Relaxed structures from a DFT study of Br2 adsorbed on Ir(111), with a quarter layer of O in fcc hollows (2×2)

They can include metastable forms and reference structures, such as a clean host or a free molecule. Learned potentials proposed many of the starting structures, and made any amorphous part.

A slab (Br2Ir64O4), relaxed in r2SCAN+rVV10 with the first 32 atoms held:
70
Lattice="10.8437 0 0 -5.4218 9.3909 0 0 0 25" pbc="T T F"
Ir 0 1.565 5
Ir 2.711 1.565 5
Ir 5.422 1.565 5
Ir 8.133 1.565 5
Ir -1.355 3.913 5
Ir 1.355 3.913 5
Ir 4.066 3.913 5
Ir 6.777 3.913 5
Ir -2.711 6.261 5
Ir 0 6.261 5
Ir 2.711 6.261 5
Ir 5.422 6.261 5
Ir -4.066 8.608 5
Ir -1.355 8.608 5
Ir 1.355 8.608 5
Ir 4.066 8.608 5
Ir 1.355 0.783 7.213
Ir 4.066 0.783 7.213
Ir 6.777 0.783 7.213
Ir 9.488 0.783 7.213
Ir 0 3.13 7.213
Ir 2.711 3.13 7.213
Ir 5.422 3.13 7.213
Ir 8.133 3.13 7.213
Ir -1.355 5.478 7.213
Ir 1.355 5.478 7.213
Ir 4.066 5.478 7.213
Ir 6.777 5.478 7.213
Ir -2.711 7.826 7.213
Ir 0 7.826 7.213
Ir 2.711 7.826 7.213
Ir 5.422 7.826 7.213
Ir 0.008 -0.001 9.377
Ir 1.357 2.348 9.394
Ir 4.069 2.35 9.38
Ir 6.782 2.347 9.394
Ir -1.352 2.358 9.406
Ir -2.702 4.689 9.393
Ir -0.001 4.69 9.398
Ir 2.719 4.69 9.374
Ir 5.423 4.691 9.378
Ir -4.055 7.042 9.386
Ir -1.352 7.038 9.404
Ir 1.353 7.044 9.386
Ir 4.071 7.043 9.389
Ir -2.71 9.388 9.38
Ir 0.008 9.386 9.378
Ir 2.711 9.389 9.379
Ir 0.072 1.598 11.63
Ir 2.659 1.597 11.635
Ir 5.473 1.594 11.633
Ir 8.059 1.601 11.631
Ir 1.382 3.838 11.623
Ir 6.752 3.833 11.625
Ir -1.353 3.91 11.611
Ir 4.068 3.916 11.555
Ir -2.668 6.329 11.648
Ir -0.042 6.323 11.645
Ir 2.784 6.305 11.625
Ir 5.347 6.308 11.625
Ir 4.067 8.543 11.627
Ir -4.066 8.615 11.559
Ir -1.354 8.563 11.63
Ir 1.36 8.614 11.56
O 4.068 0.789 12.846
O 9.487 0.783 12.813
O 1.397 5.475 12.811
O 6.736 5.475 12.807
Br -1.359 4.661 13.946
Br -1.343 2.808 15.617

A slab (Br2Ir64O4), relaxed in r2SCAN+rVV10 with the first 32 atoms held:
70
Lattice="10.8437 0 0 -5.4218 9.3909 0 0 0 25" pbc="T T F"
Ir 0 1.565 5
Ir 2.711 1.565 5
Ir 5.422 1.565 5
Ir 8.133 1.565 5
Ir -1.355 3.913 5
Ir 1.355 3.913 5
Ir 4.066 3.913 5
Ir 6.777 3.913 5
Ir -2.711 6.261 5
Ir 0 6.261 5
Ir 2.711 6.261 5
Ir 5.422 6.261 5
Ir -4.066 8.608 5
Ir -1.355 8.608 5
Ir 1.355 8.608 5
Ir 4.066 8.608 5
Ir 1.355 0.783 7.213
Ir 4.066 0.783 7.213
Ir 6.777 0.783 7.213
Ir 9.488 0.783 7.213
Ir 0 3.13 7.213
Ir 2.711 3.13 7.213
Ir 5.422 3.13 7.213
Ir 8.133 3.13 7.213
Ir -1.355 5.478 7.213
Ir 1.355 5.478 7.213
Ir 4.066 5.478 7.213
Ir 6.777 5.478 7.213
Ir -2.711 7.826 7.213
Ir 0 7.826 7.213
Ir 2.711 7.826 7.213
Ir 5.422 7.826 7.213
Ir 2.709 0.002 9.385
Ir -1.352 2.348 9.381
Ir 1.361 2.349 9.404
Ir 6.778 2.346 9.394
Ir 4.07 2.351 9.398
Ir -2.705 4.689 9.378
Ir 0.006 4.687 9.387
Ir 2.72 4.69 9.394
Ir 5.414 4.687 9.405
Ir -4.065 7.043 9.378
Ir -1.353 7.04 9.389
Ir 1.36 7.045 9.378
Ir 4.069 7.039 9.393
Ir -5.414 9.386 9.378
Ir 0.009 9.386 9.374
Ir 2.711 9.387 9.38
Ir 0.041 1.585 11.63
Ir 2.636 1.564 11.638
Ir 5.5 1.58 11.624
Ir 8.08 1.594 11.635
Ir 6.785 3.834 11.63
Ir -1.358 3.908 11.56
Ir 4.071 3.911 11.611
Ir -2.653 6.291 11.627
Ir -0.079 6.302 11.625
Ir 2.768 6.322 11.625
Ir 5.354 6.306 11.63
Ir -1.358 8.524 11.626
Ir 4.067 8.549 11.633
Ir -4.07 8.599 11.56
Ir 1.354 8.605 11.555
Ir 1.323 3.837 11.656
O 4.088 0.75 12.812
O 9.483 0.778 12.846
O 1.336 5.516 12.806
O 6.776 5.48 12.812
Br 3.419 3.56 13.948
Br 5.116 4.329 15.608

A slab (Br2Ir64O4), relaxed in r2SCAN+rVV10 with the first 32 atoms held:
70
Lattice="10.8437 0 0 -5.4218 9.3909 0 0 0 25" pbc="T T F"
Ir 0 1.565 5
Ir 2.711 1.565 5
Ir 5.422 1.565 5
Ir 8.133 1.565 5
Ir -1.355 3.913 5
Ir 1.355 3.913 5
Ir 4.066 3.913 5
Ir 6.777 3.913 5
Ir -2.711 6.261 5
Ir 0 6.261 5
Ir 2.711 6.261 5
Ir 5.422 6.261 5
Ir -4.066 8.608 5
Ir -1.355 8.608 5
Ir 1.355 8.608 5
Ir 4.066 8.608 5
Ir 1.355 0.783 7.213
Ir 4.066 0.783 7.213
Ir 6.777 0.783 7.213
Ir 9.488 0.783 7.213
Ir 0 3.13 7.213
Ir 2.711 3.13 7.213
Ir 5.422 3.13 7.213
Ir 8.133 3.13 7.213
Ir -1.355 5.478 7.213
Ir 1.355 5.478 7.213
Ir 4.066 5.478 7.213
Ir 6.777 5.478 7.213
Ir -2.711 7.826 7.213
Ir 0 7.826 7.213
Ir 2.711 7.826 7.213
Ir 5.422 7.826 7.213
Ir -1.351 2.347 9.376
Ir 1.358 2.343 9.386
Ir 4.07 2.347 9.376
Ir 6.78 2.343 9.386
Ir -2.704 4.694 9.373
Ir -0.001 4.695 9.374
Ir 2.718 4.694 9.373
Ir 5.421 4.695 9.374
Ir -1.354 7.045 9.387
Ir 4.068 7.045 9.387
Ir -4.065 7.054 9.403
Ir 1.357 7.054 9.403
Ir -5.41 9.382 9.398
Ir -2.715 9.383 9.405
Ir 0.011 9.382 9.398
Ir 2.707 9.383 9.405
Ir 0.064 1.626 11.627
Ir 2.643 1.627 11.62
Ir 5.486 1.626 11.627
Ir 8.065 1.627 11.62
Ir -1.352 3.911 11.557
Ir 1.357 3.852 11.631
Ir 4.07 3.911 11.556
Ir 6.779 3.852 11.631
Ir -2.646 6.273 11.622
Ir -0.067 6.279 11.623
Ir 2.775 6.273 11.622
Ir 5.354 6.279 11.623
Ir -1.354 8.525 11.618
Ir 4.068 8.525 11.618
Ir -4.062 8.608 11.633
Ir 1.359 8.608 11.633
O 4.063 0.793 12.783
O 9.485 0.793 12.782
O 1.353 5.474 12.823
O 6.775 5.475 12.823
Br -4.075 8.627 14.064
Br 1.346 8.627 14.064

A slab (Br2Ir64O4), relaxed in rev-vdW-DF2 with the first 32 atoms held:
70
Lattice="10.9141 0 0 -5.4571 9.4519 0 0 0 25.1625" pbc="T T F"
Ir 0 1.575 5.032
Ir 2.729 1.575 5.032
Ir 5.457 1.575 5.032
Ir 8.186 1.575 5.032
Ir -1.364 3.938 5.032
Ir 1.364 3.938 5.032
Ir 4.092 3.938 5.032
Ir 6.821 3.938 5.032
Ir -2.729 6.302 5.032
Ir 0 6.302 5.032
Ir 2.729 6.302 5.032
Ir 5.457 6.302 5.032
Ir -4.092 8.664 5.032
Ir -1.364 8.664 5.032
Ir 1.364 8.664 5.032
Ir 4.092 8.664 5.032
Ir 1.364 0.788 7.26
Ir 4.092 0.788 7.26
Ir 6.821 0.788 7.26
Ir 9.55 0.788 7.26
Ir 0 3.15 7.26
Ir 2.729 3.15 7.26
Ir 5.457 3.15 7.26
Ir 8.186 3.15 7.26
Ir -1.364 5.514 7.26
Ir 1.364 5.514 7.26
Ir 4.092 5.514 7.26
Ir 6.821 5.514 7.26
Ir -2.729 7.877 7.26
Ir 0 7.877 7.26
Ir 2.729 7.877 7.26
Ir 5.457 7.877 7.26
Ir -1.361 2.365 9.439
Ir 4.1 2.362 9.441
Ir -2.721 4.721 9.44
Ir 0 4.722 9.439
Ir 2.736 4.729 9.444
Ir 5.458 4.724 9.442
Ir -4.091 7.089 9.442
Ir -2.725 9.446 9.441
Ir 5.458 9.444 9.444
Ir 1.371 2.359 9.456
Ir 6.825 2.36 9.46
Ir -1.36 7.088 9.459
Ir 1.366 7.094 9.461
Ir 4.093 7.089 9.47
Ir 0.015 9.443 9.457
Ir 2.725 9.448 9.462
Ir -1.359 3.936 11.631
Ir 4.1 3.932 11.634
Ir -4.085 8.661 11.634
Ir 0.071 1.611 11.699
Ir 2.677 1.605 11.702
Ir 5.517 1.62 11.702
Ir 8.135 1.633 11.698
Ir 1.369 3.859 11.699
Ir 6.823 3.883 11.705
Ir -2.68 6.328 11.705
Ir -0.075 6.317 11.698
Ir 2.798 6.299 11.714
Ir 5.417 6.324 11.705
Ir -1.373 8.591 11.702
Ir 4.127 8.604 11.717
Ir 1.363 8.665 11.687
O 4.098 0.785 12.911
O 9.567 0.826 12.907
O 1.341 5.481 12.906
O 6.827 5.511 12.936
Br 1.984 8.311 14.054
Br 0.36 9.204 15.76

A slab (Br2Ir64O4), relaxed in vdW-DF2 with the first 32 atoms held:
70
Lattice="11.2731 0 0 -5.6365 9.7628 0 0 0 25.99" pbc="T T F"
Ir 0 1.627 5.198
Ir 2.818 1.627 5.198
Ir 5.637 1.627 5.198
Ir 8.455 1.627 5.198
Ir -1.409 4.068 5.198
Ir 1.409 4.068 5.198
Ir 4.227 4.068 5.198
Ir 7.045 4.068 5.198
Ir -2.818 6.509 5.198
Ir 0 6.509 5.198
Ir 2.818 6.509 5.198
Ir 5.637 6.509 5.198
Ir -4.227 8.949 5.198
Ir -1.409 8.949 5.198
Ir 1.409 8.949 5.198
Ir 4.227 8.949 5.198
Ir 1.409 0.814 7.499
Ir 4.227 0.814 7.499
Ir 7.045 0.814 7.499
Ir 9.864 0.814 7.499
Ir 0 3.254 7.499
Ir 2.818 3.254 7.499
Ir 5.637 3.254 7.499
Ir 8.455 3.254 7.499
Ir -1.409 5.695 7.499
Ir 1.409 5.695 7.499
Ir 4.227 5.695 7.499
Ir 7.045 5.695 7.499
Ir -2.818 8.136 7.499
Ir 0 8.136 7.499
Ir 2.818 8.136 7.499
Ir 5.637 8.136 7.499
Ir 2.822 0.001 9.737
Ir 9.861 2.441 9.733
Ir -2.815 4.875 9.73
Ir 0.004 4.882 9.737
Ir 7.043 7.322 9.733
Ir -5.633 9.757 9.73
Ir 1.41 2.443 9.758
Ir 7.041 2.44 9.756
Ir 4.231 2.451 9.777
Ir 2.834 4.876 9.768
Ir 5.622 4.875 9.772
Ir -1.408 7.325 9.758
Ir 1.413 7.332 9.776
Ir 4.222 7.322 9.756
Ir 0.016 9.757 9.768
Ir 2.804 9.756 9.772
Ir -1.403 4.067 12.002
Ir -4.221 8.948 12.002
Ir 0.072 1.665 12.103
Ir 2.68 1.673 12.087
Ir 5.761 1.698 12.086
Ir 8.386 1.702 12.097
Ir 1.378 3.932 12.094
Ir 7.077 3.979 12.094
Ir 4.227 4.063 12.1
Ir -2.747 6.547 12.103
Ir -0.139 6.554 12.087
Ir 2.943 6.58 12.086
Ir 5.568 6.584 12.095
Ir -1.44 8.813 12.094
Ir 1.409 8.944 12.1
Ir 4.259 8.86 12.094
O 4.223 0.814 13.153
O 1.404 5.695 13.152
O 9.862 0.817 13.259
O 7.045 5.698 13.26
Br 4.197 4.057 14.626
Br 1.379 8.938 14.627

A slab (Br2Ir64O4), relaxed in RPBE with the first 32 atoms held:
70
Lattice="10.9911 0 0 -5.4956 9.5186 0 0 0 25.34" pbc="T T F"
Ir 0 1.586 5.068
Ir 2.748 1.586 5.068
Ir 5.496 1.586 5.068
Ir 8.244 1.586 5.068
Ir -1.373 3.966 5.068
Ir 1.373 3.966 5.068
Ir 4.121 3.966 5.068
Ir 6.869 3.966 5.068
Ir -2.748 6.346 5.068
Ir 0 6.346 5.068
Ir 2.748 6.346 5.068
Ir 5.496 6.346 5.068
Ir -4.121 8.725 5.068
Ir -1.373 8.725 5.068
Ir 1.373 8.725 5.068
Ir 4.121 8.725 5.068
Ir 1.373 0.794 7.311
Ir 4.121 0.794 7.311
Ir 6.869 0.794 7.311
Ir 9.617 0.794 7.311
Ir 0 3.173 7.311
Ir 2.748 3.173 7.311
Ir 5.496 3.173 7.311
Ir 8.244 3.173 7.311
Ir -1.373 5.553 7.311
Ir 1.373 5.553 7.311
Ir 4.121 5.553 7.311
Ir 6.869 5.553 7.311
Ir -2.748 7.932 7.311
Ir 0 7.932 7.311
Ir 2.748 7.932 7.311
Ir 5.496 7.932 7.311
Ir -1.37 2.382 9.502
Ir 1.381 2.376 9.518
Ir 4.129 2.379 9.504
Ir 6.873 2.376 9.524
Ir -2.74 4.755 9.501
Ir 0 4.755 9.501
Ir 2.755 4.763 9.506
Ir 5.496 4.757 9.504
Ir -4.119 7.14 9.504
Ir -1.369 7.138 9.524
Ir 1.375 7.148 9.529
Ir 4.122 7.139 9.534
Ir -2.744 9.512 9.504
Ir 0.014 9.51 9.518
Ir 2.741 9.513 9.529
Ir 5.496 9.51 9.506
Ir -1.37 3.964 11.706
Ir 4.129 3.96 11.708
Ir -4.112 8.722 11.708
Ir 0.075 1.624 11.779
Ir 2.694 1.617 11.783
Ir 5.557 1.632 11.781
Ir 8.192 1.645 11.779
Ir 1.379 3.882 11.779
Ir 6.871 3.911 11.786
Ir 2.817 6.346 11.796
Ir -2.7 6.372 11.786
Ir -0.077 6.362 11.778
Ir 5.453 6.37 11.786
Ir -1.382 8.65 11.781
Ir 1.374 8.726 11.791
Ir 4.156 8.666 11.796
O 4.125 0.791 12.999
O 9.641 0.835 12.993
O 1.35 5.512 12.993
O 6.873 5.55 13.027
Br 1.988 8.372 14.209
Br 0.594 9.158 16.179

A slab (Br2Ir64O4), relaxed in rev-vdW-DF2 with the first 32 atoms held:
70
Lattice="10.9141 0 0 -5.4571 9.4519 0 0 0 25.1625" pbc="T T F"
Ir 0 1.575 5.032
Ir 2.729 1.575 5.032
Ir 5.457 1.575 5.032
Ir 8.186 1.575 5.032
Ir -1.364 3.938 5.032
Ir 1.364 3.938 5.032
Ir 4.092 3.938 5.032
Ir 6.821 3.938 5.032
Ir -2.729 6.302 5.032
Ir 0 6.302 5.032
Ir 2.729 6.302 5.032
Ir 5.457 6.302 5.032
Ir -4.092 8.664 5.032
Ir -1.364 8.664 5.032
Ir 1.364 8.664 5.032
Ir 4.092 8.664 5.032
Ir 1.364 0.788 7.26
Ir 4.092 0.788 7.26
Ir 6.821 0.788 7.26
Ir 9.55 0.788 7.26
Ir 0 3.15 7.26
Ir 2.729 3.15 7.26
Ir 5.457 3.15 7.26
Ir 8.186 3.15 7.26
Ir -1.364 5.514 7.26
Ir 1.364 5.514 7.26
Ir 4.092 5.514 7.26
Ir 6.821 5.514 7.26
Ir -2.729 7.877 7.26
Ir 0 7.877 7.26
Ir 2.729 7.877 7.26
Ir 5.457 7.877 7.26
Ir -1.361 2.362 9.437
Ir 4.096 2.362 9.437
Ir -2.723 4.725 9.434
Ir -0.001 4.726 9.436
Ir 2.734 4.725 9.434
Ir 5.457 4.726 9.436
Ir 1.366 2.359 9.453
Ir 6.823 2.359 9.453
Ir -4.093 7.101 9.464
Ir -1.363 7.091 9.453
Ir 1.364 7.101 9.464
Ir 4.094 7.091 9.453
Ir -5.446 9.443 9.459
Ir -2.735 9.444 9.465
Ir 0.011 9.444 9.459
Ir 2.722 9.444 9.466
Ir -1.361 3.936 11.631
Ir 4.096 3.936 11.63
Ir 0.055 1.633 11.699
Ir 2.669 1.633 11.693
Ir 5.513 1.633 11.699
Ir 8.126 1.632 11.692
Ir 1.365 3.881 11.704
Ir 6.822 3.881 11.704
Ir -2.668 6.311 11.693
Ir -0.063 6.316 11.694
Ir 2.789 6.311 11.694
Ir 5.393 6.316 11.694
Ir -1.364 8.591 11.689
Ir 4.093 8.591 11.689
Ir -4.089 8.663 11.709
Ir 1.368 8.663 11.709
O 4.089 0.798 12.887
O 9.547 0.798 12.887
O 1.362 5.509 12.916
O 6.819 5.509 12.916
Br -4.105 8.682 14.153
Br 1.352 8.682 14.152

A slab (Br2Ir64O4), relaxed in vdW-DF2 with the first 32 atoms held:
70
Lattice="11.2731 0 0 -5.6365 9.7628 0 0 0 25.99" pbc="T T F"
Ir 0 1.627 5.198
Ir 2.818 1.627 5.198
Ir 5.637 1.627 5.198
Ir 8.455 1.627 5.198
Ir -1.409 4.068 5.198
Ir 1.409 4.068 5.198
Ir 4.227 4.068 5.198
Ir 7.045 4.068 5.198
Ir -2.818 6.509 5.198
Ir 0 6.509 5.198
Ir 2.818 6.509 5.198
Ir 5.637 6.509 5.198
Ir -4.227 8.949 5.198
Ir -1.409 8.949 5.198
Ir 1.409 8.949 5.198
Ir 4.227 8.949 5.198
Ir 1.409 0.814 7.499
Ir 4.227 0.814 7.499
Ir 7.045 0.814 7.499
Ir 9.864 0.814 7.499
Ir 0 3.254 7.499
Ir 2.818 3.254 7.499
Ir 5.637 3.254 7.499
Ir 8.455 3.254 7.499
Ir -1.409 5.695 7.499
Ir 1.409 5.695 7.499
Ir 4.227 5.695 7.499
Ir 7.045 5.695 7.499
Ir -2.818 8.136 7.499
Ir 0 8.136 7.499
Ir 2.818 8.136 7.499
Ir 5.637 8.136 7.499
Ir -1.407 2.436 9.737
Ir 4.23 2.436 9.737
Ir -2.81 4.881 9.73
Ir 0 4.883 9.732
Ir 2.827 4.881 9.73
Ir 5.636 4.883 9.732
Ir 1.409 2.438 9.758
Ir 7.045 2.438 9.758
Ir -4.227 7.337 9.772
Ir -1.41 7.326 9.756
Ir 1.409 7.337 9.771
Ir 4.227 7.326 9.756
Ir -5.621 9.751 9.768
Ir -2.823 9.754 9.777
Ir 0.015 9.751 9.767
Ir 2.813 9.754 9.777
Ir -1.403 4.062 12.002
Ir 4.234 4.062 12.002
Ir 0.105 1.721 12.093
Ir 2.713 1.724 12.086
Ir 5.742 1.721 12.093
Ir 8.349 1.724 12.086
Ir 1.414 3.986 12.104
Ir 7.05 3.986 12.104
Ir -2.722 6.525 12.094
Ir -0.095 6.529 12.095
Ir 2.915 6.525 12.095
Ir 5.541 6.529 12.095
Ir -1.404 8.805 12.085
Ir 4.233 8.805 12.086
Ir -4.219 8.951 12.101
Ir 1.418 8.951 12.1
O 4.227 0.818 13.152
O 9.864 0.818 13.152
O 1.409 5.694 13.259
O 7.046 5.694 13.259
Br -4.227 8.981 14.626
Br 1.409 8.981 14.626

A slab (Br2Ir64O4), relaxed in RPBE with the first 32 atoms held:
70
Lattice="10.9911 0 0 -5.4956 9.5186 0 0 0 25.34" pbc="T T F"
Ir 0 1.586 5.068
Ir 2.748 1.586 5.068
Ir 5.496 1.586 5.068
Ir 8.244 1.586 5.068
Ir -1.373 3.966 5.068
Ir 1.373 3.966 5.068
Ir 4.121 3.966 5.068
Ir 6.869 3.966 5.068
Ir -2.748 6.346 5.068
Ir 0 6.346 5.068
Ir 2.748 6.346 5.068
Ir 5.496 6.346 5.068
Ir -4.121 8.725 5.068
Ir -1.373 8.725 5.068
Ir 1.373 8.725 5.068
Ir 4.121 8.725 5.068
Ir 1.373 0.794 7.311
Ir 4.121 0.794 7.311
Ir 6.869 0.794 7.311
Ir 9.617 0.794 7.311
Ir 0 3.173 7.311
Ir 2.748 3.173 7.311
Ir 5.496 3.173 7.311
Ir 8.244 3.173 7.311
Ir -1.373 5.553 7.311
Ir 1.373 5.553 7.311
Ir 4.121 5.553 7.311
Ir 6.869 5.553 7.311
Ir -2.748 7.932 7.311
Ir 0 7.932 7.311
Ir 2.748 7.932 7.311
Ir 5.496 7.932 7.311
Ir -1.37 2.378 9.499
Ir 1.376 2.375 9.515
Ir 4.125 2.378 9.499
Ir 6.872 2.375 9.516
Ir -2.742 4.759 9.496
Ir -0.001 4.759 9.498
Ir 2.754 4.759 9.496
Ir 5.495 4.759 9.498
Ir -1.372 7.141 9.518
Ir 4.123 7.142 9.518
Ir -4.121 7.153 9.53
Ir 1.375 7.153 9.53
Ir -5.483 9.509 9.525
Ir -2.755 9.509 9.532
Ir 0.012 9.509 9.525
Ir 2.741 9.509 9.532
Ir -1.371 3.964 11.705
Ir 4.125 3.964 11.704
Ir 0.059 1.647 11.779
Ir 2.685 1.647 11.772
Ir 5.554 1.647 11.779
Ir 8.18 1.647 11.772
Ir 1.375 3.908 11.784
Ir 6.871 3.908 11.784
Ir -2.687 6.355 11.774
Ir -0.063 6.36 11.775
Ir 2.809 6.355 11.774
Ir 5.432 6.36 11.775
Ir -1.373 8.65 11.769
Ir 4.122 8.65 11.77
Ir -4.117 8.725 11.809
Ir 1.378 8.725 11.808
O 4.119 0.812 12.969
O 9.614 0.811 12.969
O 1.372 5.541 13.006
O 6.868 5.541 13.006
Br -4.133 8.74 14.278
Br 1.363 8.74 14.278
